Relaxed point defects in BN (P63/mmc)

Each is one defect in a periodic cell, named by the atoms that it adds and removes. Nearby atoms may have rearranged, and its site needn't be the most stable one. Unless it was free, the lattice is the bulk crystal's, which may come from another functional.

One N vacancy (B40N39, charge +1), relaxed in HSE06:
79
Lattice="-6.2481 -2.1644 -7.0053 6.2481 -2.1644 -7.0053 -1.2496 -6.4933 7.0053" pbc="T T T"
N -1.252 -6.499 -8.776
N 1.248 -6.498 -8.783
B -2.503 -5.777 -8.771
B -0.003 -5.779 -8.796
N -2.502 -4.334 -8.777
N -0.002 -4.334 -8.831
N 2.498 -4.334 -8.779
B -1.254 -3.612 -8.796
B 1.248 -3.611 -8.798
B -1.253 -7.942 -8.744
B -3.752 -3.613 -8.744
B 3.746 -3.613 -8.746
B -1.25 -9.387 -5.255
N -2.479 -8.685 -5.255
N -0.019 -8.69 -5.257
B -2.493 -7.213 -5.258
B -0.009 -7.217 -5.261
B 2.501 -7.202 -5.252
N -3.743 -6.484 -5.254
N -1.252 -6.494 -5.264
N 1.242 -6.497 -5.261
B -3.748 -5.037 -5.256
B -1.249 -5.044 -5.265
B 1.247 -5.049 -5.263
B 3.753 -5.031 -5.252
N -5.017 -4.288 -5.253
N -2.507 -4.32 -5.262
N -0.001 -4.324 -5.268
N 2.506 -4.32 -5.26
B -5.008 -2.872 -5.254
B -2.507 -2.882 -5.257
B 0 -2.88 -5.259
B 2.51 -2.883 -5.256
B 5.015 -2.87 -5.253
N -3.789 -2.153 -5.254
N -1.26 -2.159 -5.254
N 1.26 -2.16 -5.254
N 3.793 -2.155 -5.253
N 5.026 -4.286 -5.25
N -2.501 -8.663 -1.779
N -0.002 -8.663 -1.779
B -3.752 -7.941 -1.751
B -1.252 -7.941 -1.774
B 1.247 -7.941 -1.752
N -3.751 -6.498 -1.751
N -1.252 -6.499 -1.763
B -5.001 -5.777 -1.751
B -2.502 -5.777 -1.758
B -0.003 -5.777 -1.753
N -2.501 -4.334 -1.758
N 2.497 -4.334 -1.752
B -3.751 -3.613 -1.77
N -5 -8.663 -1.727
N 2.497 -8.663 -1.728
B -6.25 -7.94 -1.708
B 3.744 -7.941 -1.707
N -6.25 -6.498 -1.727
N 1.247 -6.499 -1.747
N 3.747 -6.498 -1.722
B 2.495 -5.777 -1.742
N -0.002 -4.334 -1.744
B -1.253 -3.613 -1.744
B 1.246 -3.614 -1.741
N -1.252 -2.17 -1.723
N 1.247 -2.17 -1.722
B -0.003 -1.45 -1.706
B -4.992 -7.203 1.752
B -2.498 -7.208 1.759
B 0.003 -7.21 1.759
B 2.498 -7.205 1.754
N -3.754 -6.486 1.757
N -1.247 -6.485 1.765
N 1.26 -6.486 1.76
B -1.249 -5.042 1.763
B 1.256 -5.041 1.758
N -2.494 -4.31 1.758
N 0.005 -4.315 1.762
B 0.004 -2.883 1.757
N -1.252 -6.498 5.333

One N vacancy (B40N39, atomic moments summing to 0.4 μB), loosely relaxed in HSE06:
79
Lattice="-6.2481 -2.1644 -7.0053 6.2481 -2.1644 -7.0053 -1.2496 -6.4933 7.0053" pbc="T T T"
B -1.259 -7.944 -8.756
N -1.258 -6.5 -8.751
N 1.242 -6.501 -8.751
B -2.508 -5.779 -8.753
N -2.507 -4.336 -8.75
N 2.492 -4.336 -8.754
B -3.758 -3.614 -8.754
B 1.241 -3.615 -8.751
B 3.74 -3.615 -8.759
B -0.009 -5.778 -8.748
N -0.008 -4.336 -8.733
B -1.258 -3.615 -8.748
B -1.245 -9.48 -5.256
N -2.479 -8.699 -5.252
N -0.012 -8.703 -5.256
B -2.488 -7.232 -5.251
B -0.008 -7.238 -5.253
B 2.515 -7.195 -5.256
N -3.743 -6.486 -5.252
N 1.249 -6.501 -5.253
B 1.256 -5.05 -5.252
B 3.78 -5.009 -5.256
N 2.515 -4.317 -5.253
N 5.047 -4.272 -5.257
B -2.525 -2.875 -5.251
B 0.004 -2.878 -5.252
B 2.538 -2.875 -5.254
B 5.111 -2.815 -5.26
N -1.261 -2.155 -5.253
N 1.27 -2.16 -5.255
N -3.796 -2.141 -5.251
N 3.813 -2.147 -5.254
N -1.248 -6.498 -5.249
B -3.759 -5.026 -5.25
B -1.249 -5.047 -5.248
N -5.024 -4.281 -5.249
N -2.505 -4.318 -5.247
N 0.004 -4.324 -5.248
B -5.085 -2.823 -5.243
N -5.006 -8.665 -1.751
N -0.008 -8.665 -1.751
N 2.491 -8.665 -1.757
B -6.258 -7.944 -1.756
B -1.258 -7.944 -1.751
B 1.241 -7.944 -1.754
B 3.74 -7.944 -1.759
N -6.256 -6.5 -1.752
N -3.756 -6.5 -1.751
N -1.257 -6.501 -1.753
N 1.241 -6.501 -1.755
N 3.741 -6.5 -1.755
B -2.508 -5.779 -1.751
B -0.009 -5.779 -1.753
B 2.49 -5.779 -1.753
N -2.507 -4.336 -1.75
N -0.008 -4.336 -1.752
B -1.259 -3.614 -1.752
B 1.241 -3.614 -1.75
N -1.258 -2.172 -1.755
N 1.241 -2.172 -1.751
B -0.009 -1.449 -1.757
N -2.507 -8.665 -1.747
B -3.758 -7.944 -1.75
B -5.008 -5.779 -1.749
N 2.491 -4.336 -1.749
B -3.758 -3.614 -1.749
B -2.492 -7.203 1.748
B 0.01 -7.208 1.748
N -3.738 -6.476 1.748
N -1.241 -6.484 1.745
N 1.257 -6.485 1.748
B -1.24 -5.038 1.747
N -2.479 -4.297 1.747
N 0.009 -4.318 1.748
B -4.987 -7.2 1.751
B 2.505 -7.207 1.751
B 1.257 -5.042 1.75
B 0.01 -2.876 1.751
N -1.258 -6.5 5.232

One N vacancy (B40N39, charge -1), relaxed in HSE06:
79
Lattice="-6.2481 -2.1644 -7.0053 6.2481 -2.1644 -7.0053 -1.2496 -6.4933 7.0053" pbc="T T T"
B -1.257 -7.942 -8.761
B -3.756 -3.612 -8.758
B 3.741 -3.612 -8.766
N -1.256 -6.498 -8.737
N 1.243 -6.498 -8.735
B -2.505 -5.776 -8.742
B -0.008 -5.774 -8.722
N -2.506 -4.334 -8.735
N -0.007 -4.334 -8.667
N 2.493 -4.334 -8.742
B -1.255 -3.614 -8.721
B 1.24 -3.614 -8.727
B -1.247 -9.599 -5.251
N -0.019 -8.725 -5.255
B 2.518 -7.193 -5.259
N -3.745 -6.489 -5.251
B 3.803 -4.993 -5.258
N 5.061 -4.258 -5.26
B 2.562 -2.869 -5.253
B 5.209 -2.759 -5.263
N -1.268 -2.161 -5.254
N 1.274 -2.162 -5.256
N -3.818 -2.137 -5.251
N 3.83 -2.144 -5.255
N -2.475 -8.718 -5.249
B -2.489 -7.257 -5.247
B -0.013 -7.267 -5.249
N -1.25 -6.508 -5.242
N 1.245 -6.506 -5.25
B -1.259 -5.054 -5.24
B 1.261 -5.051 -5.245
B -3.782 -5.017 -5.247
N -5.037 -4.269 -5.248
N -2.514 -4.318 -5.241
N 0 -4.329 -5.237
N 2.52 -4.318 -5.25
B -2.554 -2.868 -5.249
B 0.004 -2.879 -5.249
B -5.19 -2.765 -5.241
N -5.005 -8.663 -1.763
N 2.493 -8.663 -1.772
B -6.258 -7.943 -1.781
B 1.242 -7.943 -1.757
B 3.744 -7.943 -1.788
N -6.255 -6.499 -1.765
N -3.755 -6.498 -1.752
N -1.256 -6.499 -1.75
N 1.243 -6.499 -1.758
N 3.742 -6.498 -1.771
B -0.007 -5.777 -1.752
B 2.493 -5.778 -1.756
N -0.007 -4.334 -1.754
B -1.257 -3.611 -1.754
B 1.243 -3.611 -1.752
N -1.256 -2.17 -1.77
N 1.243 -2.17 -1.766
B -0.007 -1.445 -1.784
N -2.505 -8.663 -1.731
N -0.007 -8.663 -1.738
B -3.757 -7.943 -1.75
B -1.257 -7.943 -1.742
B -5.007 -5.777 -1.749
B -2.507 -5.777 -1.749
N -2.506 -4.334 -1.747
N 2.493 -4.334 -1.746
B -3.758 -3.611 -1.739
B -4.993 -7.204 1.749
B -2.497 -7.206 1.741
B 0.009 -7.208 1.74
N -3.734 -6.473 1.743
N -1.245 -6.487 1.732
N 1.251 -6.489 1.743
B -1.237 -5.039 1.738
B 1.255 -5.046 1.746
N -2.475 -4.291 1.742
N 0.008 -4.323 1.742
B 0.011 -2.872 1.749
B 2.51 -7.211 1.751
N -1.256 -6.498 5.165

One B vacancy (B47N48, net moment 1 μB), relaxed in r2SCAN+rVV10:
95
Lattice="3.7489 6.4933 7.006 -3.7489 -6.4933 7.006 7.4978 -4.3288 -7.006" pbc="T T T"
B 6.835 -4.699 -5.254
N 5.636 -6.853 -1.753
B 4.386 -6.132 -1.751
N 4.386 -4.688 -1.751
B 3.137 -3.967 -1.751
B 5.636 -3.967 -1.75
N 3.137 -2.524 -1.752
N 5.636 -2.524 -1.751
B 4.387 -1.803 -1.753
B 6.887 -1.803 -1.751
N 6.886 -0.359 -1.752
N 9.385 -0.359 -1.75
N 6.885 -4.688 -1.749
N 8.135 -2.524 -1.74
B 1.879 -9.047 1.751
N 3.039 -8.241 1.751
B 3.157 -6.833 1.751
B 5.619 -6.806 1.751
N 1.88 -6.128 1.751
N 4.379 -6.096 1.751
B 1.88 -4.683 1.751
B 4.376 -4.662 1.751
B 6.879 -4.668 1.751
N 0.628 -3.969 1.751
N 3.123 -3.953 1.751
N 5.628 -3.95 1.751
B 0.623 -2.526 1.751
B 3.124 -2.513 1.751
B 5.625 -2.512 1.751
B 8.124 -2.519 1.751
N -0.634 -1.82 1.751
N 1.87 -1.802 1.751
N 4.373 -1.794 1.751
N 6.874 -1.797 1.751
B 4.376 -0.355 1.751
B 6.868 -0.358 1.751
B 9.363 -0.366 1.751
B 1.888 -0.346 1.751
N 0.6 0.224 1.751
N 3.128 0.365 1.751
N 5.621 0.366 1.751
N 8.115 0.359 1.751
B 3.124 1.795 1.751
B 5.619 1.808 1.751
B 8.106 1.798 1.751
N 6.866 2.529 1.751
N 9.35 2.513 1.751
N 8.135 -2.524 5.243
N -1.862 -6.853 5.252
N 0.637 -6.853 5.252
B -0.613 -6.131 5.252
B 1.887 -6.132 5.252
B 4.386 -6.132 5.254
N -0.612 -4.688 5.252
N 1.887 -4.688 5.253
N 4.386 -4.688 5.254
N 6.885 -4.688 5.252
B -1.863 -3.967 5.254
B 0.637 -3.967 5.253
B 3.137 -3.967 5.254
B 5.636 -3.967 5.253
N 0.637 -2.524 5.255
N 3.137 -2.524 5.255
N 5.636 -2.524 5.254
B -0.613 -1.802 5.255
B 1.887 -1.802 5.255
B 4.387 -1.803 5.256
B 6.887 -1.803 5.254
N 1.887 -0.359 5.257
N 4.386 -0.36 5.257
N 6.886 -0.359 5.255
B 0.637 0.363 5.256
B 3.136 0.362 5.257
B 5.636 0.362 5.256
N 3.137 1.805 5.257
N 5.636 1.805 5.256
B 1.886 2.526 5.255
B 4.386 2.526 5.255
N 4.386 3.969 5.254
B 3.136 4.691 5.254
B 5.636 4.691 5.253
N 0.627 -3.955 8.757
N -1.762 -3.868 8.757
B 0.63 -2.512 8.757
B 3.127 -2.523 8.757
N -0.609 -1.777 8.757
N 1.882 -1.795 8.757
N 4.379 -1.8 8.757
B 1.881 -0.354 8.757
B 4.382 -0.358 8.757
N 0.632 0.371 8.757
N 3.131 0.363 8.757
B 3.127 1.805 8.757
N 1.876 2.524 8.757
B 0.637 0.363 12.259
